Relaxed structures: amorphous Al48Ca30Si22 oxide

A learned potential made each cell by melting and quenching, and DFT then relaxed it at 0 K.

A cell of the glass, with its volume free (Al20Ca12O60Si9), relaxed in r2SCAN+rVV10:
101
Lattice="10.8763 0 0 0 10.8763 0 0 0 10.8763" pbc="T T T"
Ca 5.441 5.769 0.302
O 4.217 8.384 0.382
O 1.741 9.824 0.423
O 9.147 2.714 0.479
Al 2.77 3.208 0.525
O 1.579 7.1 0.517
O 1.087 2.628 1.035
O 10.152 9.124 0.981
Al 2.556 8.412 1.123
O 7 4.28 1.151
Ca 10.224 6.283 1.265
O 3.78 0.485 1.772
O 3.76 3.296 2.016
Ca 5.417 9.986 1.963
O 4.313 6.047 2.223
Si 10.072 8.835 2.605
O 8.647 5.39 2.705
Al 0.613 2.697 2.806
O 3.04 8.548 2.78
Al 3.594 1.731 2.895
O 7.148 2.163 2.875
Al 7.379 3.947 2.934
O 8.52 8.693 2.918
O 0.114 7.576 2.952
Al 4.348 4.575 3.115
O 0.119 4.338 3.153
Al 4.334 7.458 3.223
O 5.856 8.225 3.312
O 10.736 10.011 3.509
O 10.345 1.671 3.617
O 2.063 2.144 3.707
O 6.712 10.602 3.797
O 5.941 4.481 3.887
Si 9.639 4.845 3.878
Si 6.465 1.303 4.041
O 4.849 1.649 4.076
Al 7.264 8.934 4.053
O 8.535 3.789 4.477
Si 10.455 0.358 4.553
O 3.303 4.554 4.562
Ca 1.554 8.684 4.599
O 3.981 7.088 4.882
O 9.791 5.849 5.135
O 0.981 0.294 5.432
Al 1.681 1.916 5.447
Si 3.179 5.847 5.537
O 6.812 1.729 5.577
O 9.302 0.208 5.653
O 7.471 8.2 5.66
Ca 5.009 3.307 5.797
Ca 7.478 5.616 5.78
O 1.691 6.381 5.857
O 0.486 2.92 6.231
O 2.983 9.315 6.246
O 3.183 1.724 6.338
Ca 8.826 2.528 6.31
Al 0.017 6.371 6.356
O 10.492 8.087 6.547
Ca 5.111 8.399 6.496
O 5.311 10.599 6.74
O 4.093 5.532 6.845
Al 3.566 10.865 6.756
Al 8.756 8.23 6.895
O 6.985 3.965 7.092
Al 6.399 0.995 7.154
O 10.695 5.2 7.704
Al 0.727 3.629 7.813
O 8.396 6.683 7.802
O 5.185 2.201 7.932
Ca 10.08 10.846 7.852
O 7.924 1.073 7.99
O 2.506 3.693 8.075
Ca 2.139 8.613 8.224
Al 3.362 2.079 8.333
O 2.912 0.312 8.368
O 8.354 9.203 8.352
Al 3.549 5.101 8.47
Al 6.251 3.544 8.622
O 4.461 8.584 8.66
O 2.374 6.384 8.924
O 0.019 2.527 8.954
Al 9.645 5.627 9.142
O 5.092 4.75 9.208
O 0.272 9.314 9.214
Al 8.069 7.722 9.288
O 8.317 4.581 9.658
O 6.823 2.605 10.048
Si 5.285 8.705 10.021
Ca 7.779 0.542 10.114
O 3.33 2.239 10.112
O 6.5 7.61 10.096
O 0.26 5.168 10.239
O 9.313 7.006 10.215
Si 1.711 5.889 10.345
Ca 3.555 0.129 10.516
O 5.86 10.175 10.472
O 10.363 0.458 10.57
Al 10.681 2.207 10.653
Si 0.203 9.859 10.72
Si 7.871 3.572 10.846
O 2.849 4.846 10.83

A cell of the glass, with its volume free (Al20Ca13O61Si9), relaxed in r2SCAN+rVV10:
103
Lattice="10.7977 0 0 0 10.7977 0 0 0 10.7977" pbc="T T T"
O 1.77 8.337 0.243
O 0.163 2.111 0.272
O 6.315 2.183 0.296
O 10.618 10.218 0.315
O 3.705 2.726 0.431
Ca 8.572 8.821 0.411
Al 6.07 6.555 0.642
O 2.431 0.27 0.697
Ca 4.087 9.089 0.659
O 4.965 5.047 0.799
Al 0.882 6.803 0.8
Al 9.021 5.937 1.036
Si 10.411 0.846 1.106
O 6.495 10.382 1.138
Al 5.243 3.292 1.196
O 8.791 4.223 1.183
Si 3.057 1.587 1.425
Al 1.365 9.712 1.394
O 8.859 1.259 1.462
Ca 0.571 3.885 1.64
O 7.593 6.868 1.562
O 5.034 7.336 1.953
Al 3.962 5.943 2.149
O 10.513 6.021 2.093
O 2.276 6.473 2.066
O 4.41 1.033 2.234
Al 7.679 0.242 2.278
O 2.115 2.4 2.434
O 0.319 0.247 2.526
O 0.41 8.484 2.479
O 8.559 9.61 2.555
O 2.678 9.318 2.688
O 5.756 3.447 2.823
Al 10.147 9.658 3.225
Ca 8.023 3.342 3.273
Al 1.868 7.685 3.339
O 6.89 1.129 3.531
Si 5.263 0.896 3.64
Ca 6.597 7.805 3.635
O 4.002 5.158 3.706
Al 10.141 6.331 3.781
O 8.873 7.49 4.047
O 5.18 10.082 3.98
O 10.036 2.137 4.222
Al 3.596 9.424 4.198
O 9.547 4.808 4.271
Ca 1.562 1.553 4.387
Al 4.941 3.732 4.432
O 3.34 7.719 4.448
O 0.747 7.013 4.599
O 4.619 1.92 4.719
O 9.903 9.758 4.946
Al 10.365 3.582 5.136
Al 3.864 6.179 5.254
O 2.744 10.432 5.324
O 1.282 3.65 5.371
O 6.473 3.882 5.411
O 5.599 6.579 5.438
Si 8.995 8.435 5.371
O 7.445 8.869 5.573
O 4.023 4.304 6.003
Ca 9.554 0.956 6.104
O 2.391 6.17 6.359
Al 2.336 4.401 6.518
Al 6.303 5.332 6.452
Al 0.864 7.214 6.468
O 9.789 7.634 6.496
O 0.926 0.836 6.581
O 9.535 3.231 6.623
Si 1.903 10.351 6.71
Ca 5.976 2.063 6.813
O 1.31 8.876 6.903
Al 6.601 9.491 6.983
O 7.965 5.398 7.125
O 5.219 10.517 7.128
O 7.835 10.774 7.291
Si 8.64 4.026 7.706
O 5.377 5.657 8.042
O 6.606 8.092 8.038
O 4.242 2.123 8.24
O 1.82 4.021 8.206
O 0.532 6.648 8.186
O 2.563 10.611 8.225
O 7.506 3.059 8.305
Al 4.223 0.399 8.392
Ca 8.967 6.947 8.488
O 9.852 0.995 8.618
Si 8.678 10.719 8.69
Ca 1.133 1.774 8.778
O 9.739 4.463 8.898
Si 5.961 6.907 8.918
Al 0.639 5.124 9.021
O 9.142 9.21 9.006
Ca 3.987 4.057 9.23
Ca 0.659 8.848 9.178
O 7.617 0.394 9.842
O 7.149 6.321 9.918
O 4.929 10.793 9.966
O 5.004 7.447 10.127
Ca 8.595 2.741 10.34
Si 6.235 0.603 10.682
O 1.202 5.269 10.67
O 9.952 7.065 10.737

A cell of the glass, with its volume free (Al20Ca12O60Si9), relaxed in r2SCAN+rVV10:
101
Lattice="10.7816 0 0 0 10.7816 0 0 0 10.7816" pbc="T T T"
O 0.034 6.17 0.113
O 7.507 6.711 0.072
Si 7.364 8.313 0.148
O 8.826 8.978 0.131
O 8.863 2.745 0.222
O 1.137 2.405 0.715
Al 10.038 10.062 0.683
O 4.69 6.795 0.819
O 3.517 9.387 0.752
Ca 3.585 1.039 0.923
Al 10.152 1.832 0.994
O 0.845 9.376 1.04
O 6.473 8.853 1.436
O 2.791 4.047 1.485
Al 4.755 8.403 1.546
Al 3.363 5.762 1.552
O 9.464 0.383 1.913
Ca 6.658 5.767 2.002
O 2.153 6.867 2.032
O 8.725 4.869 2.32
Ca 7.137 0.287 2.397
Al 1.56 3.024 2.39
O 10.367 2.819 2.549
Ca 0.17 6.001 2.458
O 4.756 0.247 2.858
O 2.56 1.657 2.873
O 4.472 5.501 3.056
Ca 1.998 8.74 3.134
O 7.92 2.302 3.212
Si 8.975 3.539 3.21
O 4.441 8.365 3.269
O 1.29 4.234 3.705
Al 3.944 1.556 3.962
O 5.242 2.803 3.976
O 6.707 6.74 4.045
Ca 9.903 1.034 4.123
O 0.33 7.453 4.087
O 8.825 8.697 4.176
O 0.403 10.054 4.193
Al 4.287 4.226 4.306
Al 4.99 6.9 4.338
Al 4.988 9.845 4.27
O 6.595 10.445 4.635
Si 10.351 8.759 4.711
O 9.199 3.775 4.815
O 3.095 3.146 5.075
Si 1.456 3.406 5.125
Al 7.929 7.442 5.076
O 0.794 1.965 5.243
O 4.005 0.284 5.315
Ca 7.006 2.309 5.362
O 4.454 5.545 5.483
O 2.367 8.581 5.512
O 4.909 8.304 5.579
O 9.058 6.378 5.939
O 8.631 0.628 6.006
Ca 0.993 6.788 6.149
Al 7.378 10.113 6.194
Ca 1.495 10.75 6.155
O 0.956 4.455 6.265
Al 8.874 4.69 6.335
O 10.513 8.745 6.348
Si 3.58 8.361 6.526
O 7.438 8.398 6.458
O 7.24 4.157 6.616
Al 4.395 0.277 7.09
Al 4.065 5.434 7.186
O 6.12 0.049 7.417
O 3.303 6.999 7.384
Al 9.328 0.698 7.642
O 3.738 9.517 7.641
O 3.152 1.369 7.685
O 0.258 0.736 7.816
O 5.282 2.744 7.756
O 3.073 4.133 7.771
Ca 9.083 7.915 7.834
Al 0.559 4.357 7.985
O 9.591 4.526 7.961
Al 6.371 4.098 8.108
O 8.488 10.056 8.246
Si 3.75 2.752 8.299
O 5.421 5.563 8.268
O 8.413 1.944 8.43
O 0.847 6.103 8.418
Al 6.955 10.458 8.983
O 1.063 3.109 9.159
Al 0.91 1.233 9.35
Ca 4.628 7.346 9.369
O 7.01 3.718 9.702
O 6.448 8.878 9.654
Si 7.786 2.28 9.866
O 3.605 2.691 9.943
Si 1.3 6.475 9.944
O 1.951 8.011 9.854
O 2.134 0.038 9.987
O 6.891 0.937 10.277
O 2.549 5.47 10.302
O 10.365 0.65 10.387
Ca 8.951 4.992 10.352
Al 2.218 3.654 10.558
Si 2.065 9.382 10.744

A cell of the glass, with its volume free (Al20Ca13O61Si9), relaxed in r2SCAN+rVV10:
103
Lattice="11.2227 0 0 0 11.2227 0 0 0 11.2227" pbc="T T T"
Al 8.885 11.181 0.208
Ca 3.443 8.243 0.276
O 5.253 9.819 0.256
Al 8.531 5.793 0.363
O 2.421 6.106 0.374
O 1.4 9.7 0.354
O 8.571 9.535 0.632
O 10.557 0.222 0.776
O 7.801 1.157 0.814
O 3.287 3.309 0.826
Si 4.1 1.961 1.015
O 0.373 2.947 0.956
Al 2.792 4.824 1.482
O 7.61 4.756 1.485
O 9.145 6.853 1.663
Al 0.357 10.218 1.689
O 3.218 0.807 1.778
O 5.445 2.125 1.937
Al 9.162 8.571 1.921
Al 7.011 1.413 2.316
O 4.486 8.071 2.399
O 10.792 8.85 2.423
Si 0.325 3.459 2.451
O 4.113 5.256 2.544
Ca 6.821 6.785 2.469
Ca 4.682 10.28 2.497
O 1.356 4.758 2.577
Al 8.416 4.173 2.923
O 10.159 4.151 2.925
O 1.199 10.877 3.086
Ca 10.943 6.494 3.228
O 7.949 8.745 3.217
O 6.68 11.088 3.152
Al 2.303 1.267 3.25
O 7.603 2.668 3.407
O 0.889 2.337 3.467
Al 4.137 6.75 3.464
Ca 5.321 3.681 3.612
O 3.43 2.531 3.991
O 8.006 5.391 4.122
Si 7.5 10.033 4.123
O 2.599 6.71 4.255
O 5.539 6.364 4.442
O 3.002 0.228 4.634
O 8.773 10.899 4.624
Al 1.593 10.41 4.747
Ca 2.186 4.289 4.803
O 6.572 9.476 5.321
Al 6.899 5.809 5.387
Al 3.845 1.611 5.507
O 0.364 6.873 5.476
O 2.179 8.981 5.547
Si 1.888 7.373 5.558
Al 9.939 0.32 5.663
O 5.585 1.422 5.652
Ca 7.644 2.283 5.673
O 9.849 2.034 5.868
O 0.366 10.943 5.877
O 6.409 4.2 6.057
O 3.821 3.489 6.305
O 0.995 3.863 6.508
O 7.345 6.878 6.673
Al 6.614 8.48 6.767
O 2.612 6.761 6.884
Al 10.912 2.865 6.998
Si 5.156 3.911 7.114
O 3.613 0.869 7.164
Al 5.48 1.006 7.44
O 9.661 10.903 7.39
O 7.37 0.851 7.484
O 5.008 8.202 7.455
Ca 3.398 9.848 7.571
Ca 0.438 5.757 7.715
Al 0.184 11.169 7.691
O 0.504 1.604 7.905
O 5.039 5.331 7.897
Al 4.051 6.786 7.898
O 7.595 9.339 7.98
O 10.089 3.996 8.112
Si 8.19 10.842 8.14
O 5.465 2.697 8.151
Ca 2.458 2.721 8.301
Ca 7.205 5.74 8.716
O 0.93 10.091 8.787
O 5.479 11.034 8.779
O 2.186 4.712 9.194
O 7.816 3.715 9.335
O 0.87 6.962 9.518
O 3.526 7.043 9.542
Si 9.422 3.719 9.591
O 8.35 11.089 9.737
O 3.173 10.166 9.847
Ca 6.849 1.907 9.992
Si 2.144 6.129 9.96
O 9.907 2.263 10.146
Si 1.632 10.544 10.196
Ca 7.053 8.945 10.315
Al 4.664 10.943 10.295
O 1.419 0.914 10.408
O 9.69 4.984 10.566
O 7.377 6.778 10.668
O 4.629 1.388 10.809
Al 0.007 1.676 11.12

A cell of the glass, with its volume free (Al20Ca12O60Si9), relaxed in r2SCAN+rVV10:
101
Lattice="10.8952 0 0 0 10.8952 0 0 0 10.8952" pbc="T T T"
O 0.268 0.893 0.093
Ca 0.791 7.417 0.206
O 7.863 5.6 0.299
O 2.693 5.881 0.349
O 8.313 10.195 0.441
Al 7.897 3.894 0.474
O 5.412 9.669 0.578
O 2.715 1.146 0.718
O 9.378 3.189 1.006
O 1.791 9.383 0.976
Al 4.26 1.973 1.071
O 1.236 3.696 1.1
Al 8.737 8.6 1.09
Al 1.172 1.932 1.159
O 3.821 3.666 1.17
Si 2.585 4.651 1.394
Ca 9.336 0.908 1.541
O 10.682 5.952 1.478
Ca 6.062 6.038 1.6
Al 10.511 4.281 1.722
O 6.714 3.732 1.764
O 7.341 8.005 1.994
Al 5.821 8.969 2.085
O 10.086 8.733 2.22
O 4.813 7.629 2.626
O 0.375 1.659 2.669
O 5.017 1.91 2.717
Al 2.077 9.339 2.728
Si 6.465 2.646 2.931
O 2.471 5.156 2.939
O 7.689 1.609 3.055
O 2.121 7.652 3.12
O 6.168 10.149 3.298
O 3.279 10.347 3.411
O 10.475 4.17 3.534
Ca 0.404 6.372 3.496
Al 3.587 6.693 3.513
O 4.801 5.259 3.745
Si 10.206 9.275 3.741
O 0.777 9.9 3.899
O 8.987 10.288 4.013
Al 0.05 2.537 4.118
Al 4.777 10.769 4.138
O 6.55 3.497 4.348
Ca 3.563 3.202 4.469
Al 8.265 0.893 4.582
Ca 7.214 8.491 4.554
O 9.992 7.948 4.719
Si 5.839 4.928 4.931
O 9.517 2.086 5.021
Ca 8.688 4.321 5.014
O 1.451 2.437 5.146
O 7.053 5.97 5.079
O 4.273 1.152 5.23
O 3.621 7.113 5.29
Ca 2.086 0.17 5.472
O 5.124 9.482 5.49
O 7.424 0.728 6.052
Si 4.285 8.294 6.179
O 5.125 4.348 6.266
Al 9.699 7.675 6.462
O 2.52 4.528 6.589
O 10.247 5.936 6.568
O 8.104 8.34 6.646
Al 1.574 3.051 6.821
O 2.922 8.996 6.842
Ca 1.851 6.572 6.889
O 0.311 0.274 6.976
Ca 5.466 0.63 7.016
Ca 9.143 1.588 7.347
O 8.515 4.034 7.252
O 5.295 7.647 7.28
O 0.037 8.489 7.423
O 0.043 3.464 7.53
O 2.902 2.243 7.591
Al 3.944 3.707 7.616
Si 9.917 4.719 7.721
Al 6.933 7.904 7.851
Si 0 10.019 8.037
O 5.441 2.614 8.229
Ca 6.522 4.745 8.157
O 7.648 6.563 8.627
Al 2.707 8.974 8.576
O 9.47 10.36 8.707
O 4.218 4.946 8.857
O 7.21 0.852 8.987
O 2.425 7.306 9.005
O 10.032 5.383 9.183
O 6.699 9.101 9.194
O 4.118 9.7 9.233
O 1.317 9.949 9.16
Si 6.276 2.083 9.521
Al 7.997 10.308 9.645
Al 3.644 6.268 9.792
O 7.296 3.295 9.866
Al 8.781 6.383 9.944
Si 5.256 8.925 10.091
O 4.987 7.323 10.29
O 9.44 7.856 10.561
O 5.428 1.63 10.778
Al 1.642 10.727 10.806

A cell of the glass, with its volume free (Al18Ca12O57Si9), relaxed in r2SCAN+rVV10:
96
Lattice="10.7899 0 0 0 10.7899 0 0 0 10.7899" pbc="T T T"
Si 7.01 9.378 0.38
O 5.43 9.626 0.4
O 6.875 2.535 0.468
O 0.01 2.995 0.489
Ca 0.452 5.271 0.502
O 7.258 7.798 0.626
Si 5.98 3.85 0.912
O 1.291 7.264 0.946
Ca 4.685 7.381 0.917
O 6.773 5.24 1.015
O 3.525 0.786 1.189
O 0.821 10.212 1.216
Ca 8.892 2.615 1.621
O 7.905 10.086 1.598
Al 9.934 9.779 1.668
Al 2.252 10.73 2.033
O 5.413 3.662 2.442
Al 2.097 7.489 2.425
O 2.901 9.132 2.517
O 3.467 6.419 2.638
O 9.811 8.373 2.669
O 1.648 1.376 2.876
O 5.442 8.058 3.012
Ca 4.241 1.802 3.136
Ca 7.571 7.4 3.052
O 10.136 0.107 3.204
Al 7.063 10.626 3.166
O 5.378 10.702 3.22
O 7.696 1.417 3.271
O 7.884 3.892 3.567
Al 4.311 9.363 3.653
Si 0.328 1.357 3.765
O 10.154 2.632 3.83
Si 6.32 4.206 3.776
O 1.132 7.27 3.938
O 6.167 5.792 3.962
Al 4.579 6.648 4.019
Si 10.384 7.763 4.074
O 9.316 6.623 4.371
O 7.757 9.495 4.371
Al 8.484 2.341 4.541
O 3.268 10.717 4.532
Al 9.324 10.227 4.683
O 2.992 2.5 4.972
O 5.605 3.371 5
O 4.061 8.158 5.028
O 3.817 5.442 5.225
O 0.874 0.887 5.279
O 10.384 8.939 5.269
Si 2.528 1.018 5.431
O 8.933 0.838 5.601
Al 3.752 3.799 5.877
Ca 8.789 5.318 5.943
Ca 2.092 6.584 5.92
O 8.061 3.193 6.055
Al 4.419 8.758 6.653
Al 6.41 3.365 6.772
Ca 7.422 9.386 6.879
O 5.212 10.345 6.945
O 2.761 0.757 7.024
O 6.443 5.131 6.986
O 0.047 5.409 7.006
O 2.409 4.267 7.096
O 4.671 2.788 7.183
O 5.752 7.75 7.204
Ca 0.865 10.118 7.329
O 8.203 7.094 7.42
O 2.879 8.374 7.389
Al 4.424 1.01 7.597
Ca 9.022 1.884 7.561
Si 6.692 6.541 7.747
Si 0.966 4.381 7.899
O 9.345 10.207 7.977
O 6.935 2.502 8.288
O 0.184 2.982 8.302
Ca 10.146 6.937 8.697
Ca 3.737 4.957 8.996
O 0.914 8.486 9.028
Al 2.667 8.119 9.139
O 1.382 5.178 9.25
O 6.483 6.244 9.312
O 0.846 0.493 9.401
O 4.782 1.022 9.376
Si 9.052 10.478 9.539
Al 5.972 2.33 9.704
O 3.718 6.929 9.742
O 7.486 9.984 9.725
O 9.187 1.276 9.882
Al 0.098 2.017 9.87
O 2.876 9.612 10.119
Al 0.996 9.755 10.307
O 4.945 3.705 10.436
O 9.261 5.91 10.401
Al 7.611 6.242 10.627
O 9.828 9.526 10.619
Al 4.149 10.697 10.64
